Relaxed crystal structures

CaRh2Sn4 (Pnma), relaxed in r2SCAN:
{"group": "Pnma", "cell": {"a": 18.45, "b": 4.424, "c": 7.237}, "sites": [["Ca", "4c", 0.1432, 0.25, 0.0093], ["Rh", "4c", 0.214, 0.25, 0.5199], ["Rh", "4c", 0.4641, 0.25, 0.7548], ["Sn", "4c", 0.0675, 0.25, 0.479], ["Sn", "4c", 0.3062, 0.25, 0.2289], ["Sn", "4c", 0.3174, 0.25, 0.8064], ["Sn", "4c", 0.4672, 0.25, 0.3718]]}

Rh3Si4 (Pnma), relaxed in r2SCAN:
{"group": "Pnma", "cell": {"a": 18.81, "b": 3.622, "c": 5.828}, "sites": [["Rh", "4c", 0.0322, 0.25, 0.1884], ["Rh", "4c", 0.1763, 0.25, 0.0051], ["Rh", "4c", 0.3256, 0.25, 0.1147], ["Si", "4c", 0.1431, 0.25, 0.3881], ["Si", "4c", 0.2683, 0.25, 0.7231], ["Si", "4c", 0.4098, 0.25, 0.4296], ["Si", "4c", 0.4507, 0.25, 0.9806]]}

Sc3RhSi3 (Pnma), relaxed in r2SCAN:
{"group": "Pnma", "cell": {"a": 11.679, "b": 4.016, "c": 10.194}, "sites": [["Sc", "4c", 0.0206, 0.25, 0.1227], ["Sc", "4c", 0.1017, 0.25, 0.42], ["Sc", "4c", 0.2996, 0.25, 0.1581], ["Rh", "4c", 0.1784, 0.25, 0.8887], ["Si", "4c", 0.0446, 0.25, 0.6946], ["Si", "4c", 0.3228, 0.25, 0.5138], ["Si", "4c", 0.3419, 0.25, 0.7494]]}

PrRh2Sn4 (Pnma), relaxed in r2SCAN:
{"group": "Pnma", "cell": {"a": 18.576, "b": 4.497, "c": 7.222}, "sites": [["Pr", "4c", 0.1417, 0.25, 0.0004], ["Rh", "4c", 0.2121, 0.25, 0.5154], ["Rh", "4c", 0.4662, 0.25, 0.7529], ["Sn", "4c", 0.067, 0.25, 0.4773], ["Sn", "4c", 0.3038, 0.25, 0.2214], ["Sn", "4c", 0.3187, 0.25, 0.8031], ["Sn", "4c", 0.4687, 0.25, 0.3678]]}

TmRh4Ge2 (Pnma), relaxed in r2SCAN:
{"group": "Pnma", "cell": {"a": 11.329, "b": 4.157, "c": 9.093}, "sites": [["Tm", "4c", 0.1739, 0.25, 0.1488], ["Rh", "4c", 0.0012, 0.25, 0.8844], ["Rh", "4c", 0.1554, 0.25, 0.4952], ["Rh", "4c", 0.2316, 0.25, 0.8078], ["Rh", "4c", 0.4378, 0.25, 0.1713], ["Ge", "4c", 0.3613, 0.25, 0.4146], ["Ge", "4c", 0.4411, 0.25, 0.8811]]}

ScRh4Si2 (Pnma), relaxed in r2SCAN:
{"group": "Pnma", "cell": {"a": 11.007, "b": 4.031, "c": 8.866}, "sites": [["Sc", "4c", 0.1755, 0.25, 0.1429], ["Rh", "4c", 0.1579, 0.25, 0.4906], ["Rh", "4c", 0.2332, 0.25, 0.802], ["Rh", "4c", 0.439, 0.25, 0.171], ["Rh", "4c", 0.498, 0.25, 0.616], ["Si", "4c", 0.362, 0.25, 0.4127], ["Si", "4c", 0.4403, 0.25, 0.8816]]}

HoRh4Si2 (Pnma), relaxed in r2SCAN:
{"group": "Pnma", "cell": {"a": 11.167, "b": 4.083, "c": 9.007}, "sites": [["Ho", "4c", 0.1754, 0.25, 0.1488], ["Rh", "4c", 0.1553, 0.25, 0.4931], ["Rh", "4c", 0.231, 0.25, 0.8162], ["Rh", "4c", 0.4408, 0.25, 0.173], ["Rh", "4c", 0.4992, 0.25, 0.615], ["Si", "4c", 0.3634, 0.25, 0.412], ["Si", "4c", 0.4417, 0.25, 0.884]]}
